Relaxed point defects in MgSiO3 (Pnma)

Each is one defect in a periodic cell, named by the atoms that it adds and removes. Nearby atoms may have rearranged, and its site needn't be the most stable one. Unless it was free, the lattice is the bulk crystal's, which may come from another functional.

One interstitial H atom (HMg16O48Si16, net moment 1 μB), relaxed in r2SCAN with the lattice free:
81
Lattice="0.0149 0 -9.5778 -4.9366 -6.9056 -4.7812 -4.9366 6.9057 -4.7812" pbc="T T T"
O -7.554 1.725 -16.258
O -8.858 -0.359 -15.822
O -6.391 -3.1 -15.304
O -6.391 -0.367 -15.304
O -6.396 3.798 -15.279
Si -4.93 -3.473 -14.354
Mg -7.613 -1.733 -14.423
Si -9.844 -0.002 -14.363
Si -4.929 0.006 -14.354
Mg -7.105 1.734 -14.284
O -4.785 -1.733 -13.868
O -4.747 5.172 -13.862
O -8.383 0.377 -13.41
O -5.919 -3.831 -12.903
O -5.919 0.365 -12.903
O -5.915 3.067 -12.916
O -7.214 -1.733 -12.443
Mg -4.645 -5.188 -12.02
Si -7.393 -0.006 -11.956
Mg -4.645 1.722 -12.02
Si -7.385 3.438 -11.972
Si -2.467 -3.46 -11.948
Mg -5.193 -1.734 -11.886
Si -2.467 -0.006 -11.948
Mg -5.205 5.172 -11.89
O -7.563 1.719 -11.464
O -2.617 1.714 -11.477
O -3.955 -3.122 -11.003
O -8.876 -0.374 -11.019
O -3.955 -0.345 -11.003
O -3.921 3.797 -11.041
O -6.408 -3.098 -10.501
O -6.408 -0.369 -10.501
O -1.459 -0.359 -10.498
O -6.379 3.798 -10.546
O -5.099 -5.192 -10.047
O -5.099 1.726 -10.047
Mg -2.742 -1.733 -9.653
Si -4.935 -3.463 -9.559
Mg -7.683 -1.733 -9.64
Si -9.868 -0.005 -9.56
Si -4.935 -0.003 -9.56
Si -4.907 3.441 -9.581
Mg -7.119 1.74 -9.494
Mg -2.169 1.705 -9.503
O -4.765 -1.733 -9.07
O -4.631 5.172 -9.092
O -3.456 -3.827 -8.621
O -8.393 0.367 -8.629
O -3.456 0.361 -8.621
O -3.447 3.062 -8.628
O -5.926 -3.838 -8.11
O -5.926 0.371 -8.11
O -0.979 0.372 -8.134
O -5.923 3.121 -8.107
O -7.229 -1.733 -7.669
O -2.289 -1.733 -7.68
Mg -4.646 -5.205 -7.249
Si -7.403 -0.003 -7.179
Si -2.448 0.001 -7.19
Mg -4.646 1.738 -7.249
Si -2.456 3.445 -7.174
Mg -5.217 -1.733 -7.107
Mg -5.214 5.173 -7.106
O -2.626 1.72 -6.683
O -3.931 -3.087 -6.231
O -3.931 -0.38 -6.23
O -3.94 3.813 -6.238
O -1.442 -0.359 -5.764
O -5.095 -5.181 -5.278
O -5.095 1.715 -5.278
Mg -2.872 -1.734 -4.974
Si -4.931 3.444 -4.779
Mg -2.182 1.699 -4.712
H -1.391 -1.733 -4.124
O -3.463 -3.814 -3.837
O -3.463 0.348 -3.836
O -3.456 3.072 -3.848
O -0.986 0.318 -3.326
O -2.416 -1.733 -2.73
Si -2.466 3.442 -2.397
